Relaxed structures: I-42d CdSnP2(110) on F-43m CdS(110)

1 cell of CdSnP2(110) on 2 of CdS(110), with [1-1-1] along [1-1-2]; the film is strained by +1.4% and −0.8% in the plane and −0.4% along its normal. The learned potential PET-MAD placed the film on the substrate, for up to three pairs of terminations. DFT then relaxed up to 6 Å on each side of the interface, with the rest of the substrate held and the rest of the film rigid, and the same atoms of each slab alone.

The interface (33 Cd, 22 P, 22 S and 11 Sn atoms), relaxed in r2SCAN+rVV10:
88
Lattice="4.1451 5.862 0 -4.1451 5.862 0 0 0 57.6" pbc="T T F"
S -2.065 7.452 6.776
S 2.08 7.452 6.776
Cd 0.007 0.443 7.424
Cd 0.007 6.305 7.424
Cd -2.067 2.965 8.873
Cd 2.078 2.965 8.873
S 0.005 4.418 9.042
S 0.005 10.28 9.042
S -2.069 7.373 11.013
S 2.076 7.373 11.013
Cd 0.003 0.048 11.107
Cd 0.003 5.91 11.107
Cd -2.073 2.931 13.118
Cd 2.073 2.931 13.118
S 0 4.396 13.118
S 0 10.258 13.118
Cd 0 0 15.19
Cd 0 5.862 15.19
S -2.073 7.327 15.19
S 2.073 7.327 15.19
Cd -2.073 2.931 17.263
Cd 2.073 2.931 17.263
S 0 4.396 17.263
S 0 10.258 17.263
Cd 0 0 19.335
Cd 0 5.862 19.335
S -2.073 7.327 19.335
S 2.073 7.327 19.335
Cd -2.073 2.931 21.408
Cd 2.073 2.931 21.408
S 0 4.396 21.408
S 0 10.258 21.408
Cd -0.003 5.881 23.447
Cd 4.141 5.861 23.469
S -2.079 7.32 23.459
S 2.075 7.335 23.498
Cd 2.065 2.929 25.513
Cd -2.073 2.962 25.543
S 0.006 4.399 25.499
S -0.012 10.264 25.551
S -2.069 7.294 27.545
Cd -0.077 5.746 27.651
Cd -4.094 5.789 27.685
S 2.052 7.302 27.652
P 0.012 4.255 29.648
Sn -1.994 2.851 29.739
Cd -2.112 8.63 29.73
P 0.018 10.076 29.688
P 2.067 7.122 31.693
Cd -0.018 5.625 31.759
P -2.097 7.107 31.78
Sn -0.016 11.535 31.751
Sn -2.098 8.585 33.816
Cd 2.049 8.568 33.818
P -0.047 10.05 33.79
P 0 4.183 33.866
Sn -0.032 5.651 35.902
P -2.073 7.126 35.869
P 2.015 7.112 35.932
Cd -0.025 11.51 35.894
P -0.058 4.182 37.948
Cd -2.098 8.581 37.985
Sn 2.042 8.582 37.978
P 0.001 10.056 38.011
P 2.072 7.126 40.032
Cd -0.025 5.648 40.057
P -2.13 7.112 40.095
Sn -0.032 11.513 40.065
Sn -2.103 8.582 42.14
Cd 2.047 8.581 42.148
P -0.058 10.044 42.111
P 0.001 4.194 42.174
Sn -0.032 5.651 44.227
P -2.073 7.126 44.194
Cd -0.025 11.51 44.219
P 2.015 7.112 44.257
P -0.061 4.213 46.312
Cd -2.092 8.609 46.269
Sn 2.038 8.592 46.284
P 0.008 10.086 46.335
P 2.062 7.118 48.328
P -2.065 7.122 48.404
Sn -0.002 11.565 48.403
Cd -0.001 5.595 48.53
Cd -2.01 3.125 50.038
Sn 1.954 3.149 50.02
P -0.073 10.23 50.543
P 0.039 4.355 50.824

The strained slab of I-42d CdSnP2(110) alone (11 Cd, 22 P and 11 Sn atoms), relaxed in r2SCAN+rVV10:
44
Lattice="4.1451 5.862 0 -4.1451 5.862 0 0 0 34.56" pbc="T T F"
P -0.059 4.358 6.499
P 0.048 10.232 6.795
Cd 1.984 3.138 7.304
Sn -1.975 3.165 7.339
Cd -0.048 5.578 8.809
P 2.026 7.11 8.926
Sn -0.028 11.558 8.93
P -2.098 7.125 9.008
P 0.011 4.208 11.037
P -0.049 10.084 10.998
Sn -2.081 8.598 11.054
Cd 2.04 8.598 11.065
Sn -0.032 5.651 13.119
P -2.073 7.126 13.087
P 2.015 7.112 13.15
Cd -0.025 11.51 13.112
P -0.058 4.182 15.166
Cd -2.098 8.581 15.203
Sn 2.042 8.582 15.195
P 0.001 10.056 15.229
P 2.072 7.126 17.249
Cd -0.025 5.648 17.274
P -2.13 7.112 17.312
Sn -0.032 11.513 17.282
P -0.058 10.044 19.328
P 0.001 4.194 19.391
Sn -2.103 8.582 19.358
Cd 2.047 8.581 19.365
Sn -0.032 5.651 21.444
P -2.073 7.126 21.412
Cd -0.025 11.51 21.437
P 2.015 7.112 21.475
P -0.061 4.213 23.53
Cd -2.092 8.609 23.486
Sn 2.038 8.592 23.502
P 0.008 10.086 23.553
P 2.062 7.118 25.545
P -2.065 7.122 25.621
Sn -0.002 11.565 25.62
Cd -0.001 5.595 25.747
Sn 1.954 3.149 27.237
Cd -2.01 3.125 27.255
P -0.073 10.23 27.761
P 0.039 4.355 28.042
